Relaxed structures from a DFT study of an adlayer of CO on Co/Si-terminated CoSi2(110)

They can include metastable forms and reference structures, such as a clean host or a free molecule. Learned potentials proposed many of the starting structures, and made any amorphous part.

A slab (16 C, 30 Co, 16 O and 60 Si atoms), relaxed in rev-vdW-DF2 with the first 54 atoms held:
122
Lattice="11.3475 0 0 -3.7825 10.6985 0 0 0 25" pbc="T T F"
Co 0 0 6
Si 6.935 0.446 6
Si 9.456 1.337 6
Co 5.043 1.783 6
Si 0.63 2.229 6
Si 3.152 3.12 6
Co -1.261 3.566 6
Si 5.674 4.012 6
Si 8.195 4.904 6
Co 3.783 5.349 6
Si -0.63 5.795 6
Si 1.891 6.687 6
Co -2.522 7.132 6
Si 4.413 7.578 6
Si 6.935 8.47 6
Co 2.522 8.915 6
Si -1.891 9.361 6
Si 0.63 10.253 6
Si 1.261 0.446 7.891
Co 8.195 0.892 7.891
Si 3.783 1.337 7.891
Si 6.304 2.229 7.891
Co 1.891 2.675 7.891
Si 8.826 3.12 7.891
Si 0 4.012 7.891
Co 6.935 4.458 7.891
Si 2.522 4.904 7.891
Si 5.043 5.795 7.891
Co 0.63 6.241 7.891
Si 7.565 6.687 7.891
Si -1.261 7.578 7.891
Co 5.674 8.024 7.891
Si 1.261 8.47 7.891
Si 3.782 9.361 7.891
Co -0.63 9.807 7.891
Si 6.304 10.253 7.891
Co 0 0 9.783
Si 6.935 0.446 9.783
Si 9.456 1.337 9.783
Co 5.043 1.783 9.783
Si 0.63 2.229 9.783
Si 3.152 3.12 9.783
Co -1.261 3.566 9.783
Si 5.674 4.012 9.783
Si 8.195 4.904 9.783
Co 3.783 5.349 9.783
Si -0.63 5.795 9.783
Si 1.891 6.687 9.783
Co -2.522 7.132 9.783
Si 4.413 7.578 9.783
Si 6.935 8.47 9.783
Co 2.522 8.915 9.783
Si -1.891 9.361 9.783
Si 0.63 10.253 9.783
Co 8.188 0.695 11.645
Si 7.53 6.722 11.645
Si -1.299 7.616 11.646
Si 1.215 8.515 11.594
Si 6.279 10.186 11.597
Si 1.202 0.46 11.653
Si 3.71 1.315 11.662
Si 6.102 2.159 11.691
Co 1.871 2.686 11.653
Si 0.135 4.124 11.677
Si 2.533 4.924 11.653
Si 5.022 5.726 11.721
Co 0.67 6.337 11.728
Co 5.588 7.945 11.712
Si 3.735 9.274 11.671
Co -0.634 9.817 11.695
Si 9.154 3.503 11.804
Co 6.981 4.375 11.894
C 7.822 2.424 12.451
Si -2.094 9.514 13.449
Si 6.767 0.237 13.501
Si 0.631 2.196 13.476
Si 3.156 3.051 13.503
Si 6.88 8.524 13.482
Co 11.04 0.103 13.622
Co 4.965 1.657 13.644
Si 5.51 3.958 13.55
Si 8.222 5.168 13.574
Si -0.648 6.092 13.553
Si 1.901 6.835 13.6
Co -2.573 7.299 13.621
Si 4.31 7.522 13.624
Si 0.668 10.048 13.639
Co 3.631 5.298 13.668
O 7.898 2.086 13.879
Co -0.967 3.858 13.911
Si 9.603 1.748 14.131
C 2.005 2.299 14.896
C 5.772 7.909 14.947
C -0.868 9.857 14.899
C 0.479 6.702 15.034
Co 2.435 8.792 15.016
C 8.843 4.279 15.119
C 3.619 10.204 15.155
C 6.032 4.49 15.276
C 7.466 10.419 15.331
C 5.076 1.722 15.405
C -0.081 4.006 15.426
C 3.277 4.995 15.375
C -2.57 7.309 15.392
O 2.072 1.987 16.045
O 4.376 10.519 16.035
C 9.504 1.695 16.092
O 5.904 7.744 16.122
O -0.932 9.872 16.091
O 0.374 6.773 16.22
O 8.672 4.184 16.291
C 3.14 7.771 16.322
O 6.117 4.729 16.397
O 7.599 10.123 16.438
O 0.283 4.048 16.518
O 3.095 4.707 16.479
O -2.527 7.27 16.54
C 1.572 9.467 16.47
O 5.162 1.802 16.554
O 9.803 1.734 17.188
O 3.467 7.317 17.32
O 1.384 9.749 17.564

A slab (16 C, 30 Co, 16 O and 60 Si atoms), relaxed in rev-vdW-DF2 with the first 54 atoms held:
122
Lattice="11.3475 0 0 -3.7825 10.6985 0 0 0 25" pbc="T T F"
Co 0 0 6
Si 6.935 0.446 6
Si 9.456 1.337 6
Co 5.043 1.783 6
Si 0.63 2.229 6
Si 3.152 3.12 6
Co -1.261 3.566 6
Si 5.674 4.012 6
Si 8.195 4.904 6
Co 3.783 5.349 6
Si -0.63 5.795 6
Si 1.891 6.687 6
Co -2.522 7.132 6
Si 4.413 7.578 6
Si 6.935 8.47 6
Co 2.522 8.915 6
Si -1.891 9.361 6
Si 0.63 10.253 6
Si 1.261 0.446 7.891
Co 8.195 0.892 7.891
Si 3.783 1.337 7.891
Si 6.304 2.229 7.891
Co 1.891 2.675 7.891
Si 8.826 3.12 7.891
Si 0 4.012 7.891
Co 6.935 4.458 7.891
Si 2.522 4.904 7.891
Si 5.043 5.795 7.891
Co 0.63 6.241 7.891
Si 7.565 6.687 7.891
Si -1.261 7.578 7.891
Co 5.674 8.024 7.891
Si 1.261 8.47 7.891
Si 3.782 9.361 7.891
Co -0.63 9.807 7.891
Si 6.304 10.253 7.891
Co 0 0 9.783
Si 6.935 0.446 9.783
Si 9.456 1.337 9.783
Co 5.043 1.783 9.783
Si 0.63 2.229 9.783
Si 3.152 3.12 9.783
Co -1.261 3.566 9.783
Si 5.674 4.012 9.783
Si 8.195 4.904 9.783
Co 3.783 5.349 9.783
Si -0.63 5.795 9.783
Si 1.891 6.687 9.783
Co -2.522 7.132 9.783
Si 4.413 7.578 9.783
Si 6.935 8.47 9.783
Co 2.522 8.915 9.783
Si -1.891 9.361 9.783
Si 0.63 10.253 9.783
Co 8.192 0.728 11.634
Si 3.72 1.3 11.648
Co 1.873 2.674 11.641
Si 2.521 4.924 11.637
Si 1.216 8.517 11.6
Si 6.274 10.193 11.603
Si 1.199 0.452 11.651
Si 6.11 2.192 11.701
Si 0.133 4.121 11.654
Si 5.014 5.71 11.734
Co 0.66 6.346 11.723
Si 7.549 6.707 11.652
Si -1.322 7.606 11.664
Co 5.586 7.946 11.715
Si 3.75 9.293 11.66
Co -0.644 9.805 11.695
Si 9.159 3.556 11.833
Co 6.981 4.403 11.892
C 7.836 2.457 12.468
Si 6.757 0.223 13.473
Si 0.687 2.158 13.488
Si 3.159 3.027 13.475
Si -0.694 6.063 13.548
Si 6.87 8.535 13.485
Si -2.097 9.509 13.458
Co 11.055 0.104 13.625
Co 4.959 1.622 13.623
Si 5.472 3.941 13.577
Si 1.876 6.842 13.607
Co 8.761 7.305 13.645
Si 4.342 7.457 13.629
Si 0.665 10.026 13.646
Co 3.574 5.279 13.655
Si 7.743 5.333 13.805
O 7.926 2.092 13.881
Co -0.837 3.822 13.864
Si 9.626 1.777 14.126
C 2.072 2.225 14.907
C -0.864 9.832 14.907
C 8.938 4.303 14.957
C 0.428 6.715 15.034
C 5.775 7.92 14.972
Co 2.439 8.797 15.002
C 6.281 4.933 15.078
C 3.644 10.192 15.122
C 7.469 10.446 15.339
C 5.24 1.812 15.363
C 0.041 3.986 15.383
C 3.347 4.94 15.381
C -2.565 7.326 15.419
O 4.425 10.514 15.972
C 9.524 1.772 16.101
O 2.164 1.938 16.057
O 8.792 4.211 16.142
O -0.922 9.819 16.1
O 0.323 6.798 16.215
O 5.875 7.879 16.157
O 6.201 4.946 16.264
C 3.111 7.752 16.303
C 1.609 9.535 16.443
O 5.447 1.969 16.487
O 0.403 4.053 16.475
O 3.257 4.62 16.484
O 7.615 10.18 16.451
O -2.549 7.295 16.567
O 9.807 1.775 17.201
O 3.403 7.262 17.294
O 1.437 9.886 17.519

A slab (16 C, 30 Co, 16 O and 60 Si atoms), relaxed in rev-vdW-DF2 with the first 54 atoms held:
122
Lattice="11.3475 0 0 -3.7825 10.6985 0 0 0 25" pbc="T T F"
Co 0 0 6
Si 6.935 0.446 6
Si 9.456 1.337 6
Co 5.043 1.783 6
Si 0.63 2.229 6
Si 3.152 3.12 6
Co -1.261 3.566 6
Si 5.674 4.012 6
Si 8.195 4.904 6
Co 3.783 5.349 6
Si -0.63 5.795 6
Si 1.891 6.687 6
Co -2.522 7.132 6
Si 4.413 7.578 6
Si 6.935 8.47 6
Co 2.522 8.915 6
Si -1.891 9.361 6
Si 0.63 10.253 6
Si 1.261 0.446 7.891
Co 8.195 0.892 7.891
Si 3.783 1.337 7.891
Si 6.304 2.229 7.891
Co 1.891 2.675 7.891
Si 8.826 3.12 7.891
Si 0 4.012 7.891
Co 6.935 4.458 7.891
Si 2.522 4.904 7.891
Si 5.043 5.795 7.891
Co 0.63 6.241 7.891
Si 7.565 6.687 7.891
Si -1.261 7.578 7.891
Co 5.674 8.024 7.891
Si 1.261 8.47 7.891
Si 3.782 9.361 7.891
Co -0.63 9.807 7.891
Si 6.304 10.253 7.891
Co 0 0 9.783
Si 6.935 0.446 9.783
Si 9.456 1.337 9.783
Co 5.043 1.783 9.783
Si 0.63 2.229 9.783
Si 3.152 3.12 9.783
Co -1.261 3.566 9.783
Si 5.674 4.012 9.783
Si 8.195 4.904 9.783
Co 3.783 5.349 9.783
Si -0.63 5.795 9.783
Si 1.891 6.687 9.783
Co -2.522 7.132 9.783
Si 4.413 7.578 9.783
Si 6.935 8.47 9.783
Co 2.522 8.915 9.783
Si -1.891 9.361 9.783
Si 0.63 10.253 9.783
Co 8.185 0.687 11.631
Si 3.665 1.307 11.648
Co 1.865 2.707 11.646
Si 1.205 8.542 11.579
Si 6.292 10.204 11.614
Si 1.169 0.494 11.679
Si 5.995 2.249 11.695
Si 9.131 3.411 11.744
Si 0.114 4.136 11.675
Si 2.546 4.957 11.684
Si 5.061 5.733 11.688
Si 7.568 6.653 11.691
Si -1.31 7.585 11.692
Co 5.687 7.944 11.691
Si 3.761 9.271 11.666
Co -0.683 9.784 11.745
Co 6.989 4.396 11.793
Co 0.667 6.378 11.756
C 7.726 2.423 12.381
Si 6.713 0.342 13.473
Si 0.595 2.286 13.504
Si 3.121 3.176 13.51
Si 4.266 7.65 13.532
Si 6.896 8.53 13.532
Si -2.121 9.561 13.512
Co 4.863 1.699 13.614
Si 5.545 3.974 13.563
Si 8.281 5.035 13.621
Co 3.786 5.403 13.642
Si -0.534 5.973 13.611
Si 1.958 6.851 13.604
Co 11.029 0.138 13.652
Co -1.093 3.834 13.719
Si 0.601 10.105 13.666
O 7.808 2.056 13.816
Co -2.466 7.292 14.048
Si 9.534 1.765 14.089
C 6.941 4.232 14.933
C 5.531 8.205 14.895
C -0.988 10.323 14.896
C 1.839 2.763 14.957
C 0.917 6.081 15.048
Co 2.215 8.829 15.024
C 3.384 10.282 15.169
C 4.959 1.833 15.38
C -1.174 4.188 15.44
C 3.974 5.178 15.393
C -1.332 7.637 15.358
C 7.388 10.515 15.379
C 7.909 6.825 15.458
O 2.638 0.061 15.992
C 9.279 1.723 16.049
O 1.793 2.812 16.146
O 7.071 3.902 16.072
O 5.474 8.265 16.091
O 4.062 10.654 16.089
O 1.037 5.755 16.182
O -0.9 7.811 16.419
C 2.926 7.845 16.373
C 1.321 9.51 16.4
O 4.995 1.931 16.526
O -1.304 4.501 16.545
O 4.126 4.909 16.502
O 7.491 6.604 16.508
O 7.484 10.236 16.494
O 9.48 1.82 17.165
O 3.105 7.378 17.402
O 0.958 9.846 17.433

A slab (30 Co and 60 Si atoms), relaxed in rev-vdW-DF2 with the first 54 atoms held:
90
Lattice="11.3475 0 0 -3.7825 10.6985 0 0 0 25" pbc="T T F"
Co 0 0 6
Si 6.935 0.446 6
Si 9.456 1.337 6
Co 5.043 1.783 6
Si 0.63 2.229 6
Si 3.152 3.12 6
Co -1.261 3.566 6
Si 5.674 4.012 6
Si 8.195 4.904 6
Co 3.783 5.349 6
Si -0.63 5.795 6
Si 1.891 6.687 6
Co -2.522 7.132 6
Si 4.413 7.578 6
Si 6.935 8.47 6
Co 2.522 8.915 6
Si -1.891 9.361 6
Si 0.63 10.253 6
Si 1.261 0.446 7.891
Co 8.195 0.892 7.891
Si 3.783 1.337 7.891
Si 6.304 2.229 7.891
Co 1.891 2.675 7.891
Si 8.826 3.12 7.891
Si 0 4.012 7.891
Co 6.935 4.458 7.891
Si 2.522 4.904 7.891
Si 5.043 5.795 7.891
Co 0.63 6.241 7.891
Si 7.565 6.687 7.891
Si -1.261 7.578 7.891
Co 5.674 8.024 7.891
Si 1.261 8.47 7.891
Si 3.782 9.361 7.891
Co -0.63 9.807 7.891
Si 6.304 10.253 7.891
Co 0 0 9.783
Si 6.935 0.446 9.783
Si 9.456 1.337 9.783
Co 5.043 1.783 9.783
Si 0.63 2.229 9.783
Si 3.152 3.12 9.783
Co -1.261 3.566 9.783
Si 5.674 4.012 9.783
Si 8.195 4.904 9.783
Co 3.783 5.349 9.783
Si -0.63 5.795 9.783
Si 1.891 6.687 9.783
Co -2.522 7.132 9.783
Si 4.413 7.578 9.783
Si 6.935 8.47 9.783
Co 2.522 8.915 9.783
Si -1.891 9.361 9.783
Si 0.63 10.253 9.783
Co 8.195 0.892 11.648
Co 1.891 2.674 11.641
Co 6.935 4.457 11.647
Co 0.631 6.241 11.64
Co 5.673 8.024 11.647
Co -0.631 9.807 11.641
Si 1.251 0.443 11.695
Si 3.792 1.34 11.695
Si 6.294 2.226 11.694
Si 8.837 3.124 11.695
Si -0.008 4.01 11.694
Si 2.532 4.906 11.694
Si 5.034 5.792 11.693
Si 7.575 6.689 11.694
Si -1.27 7.576 11.694
Si 1.269 8.472 11.694
Si 3.771 9.358 11.694
Si 6.314 10.255 11.694
Si 6.93 0.445 13.527
Si 9.461 1.338 13.527
Si 0.638 2.233 13.534
Si 3.143 3.117 13.534
Si 5.673 4.014 13.529
Si 8.197 4.902 13.53
Si -0.619 5.803 13.535
Si 1.882 6.679 13.536
Si 4.409 7.58 13.528
Si 6.937 8.466 13.528
Si -1.88 9.366 13.536
Si 0.619 10.247 13.536
Co 5.041 1.783 13.567
Co -1.257 3.57 13.567
Co 3.782 5.349 13.567
Co -2.52 7.133 13.568
Co 2.518 8.914 13.567
Co -3.781 10.697 13.567
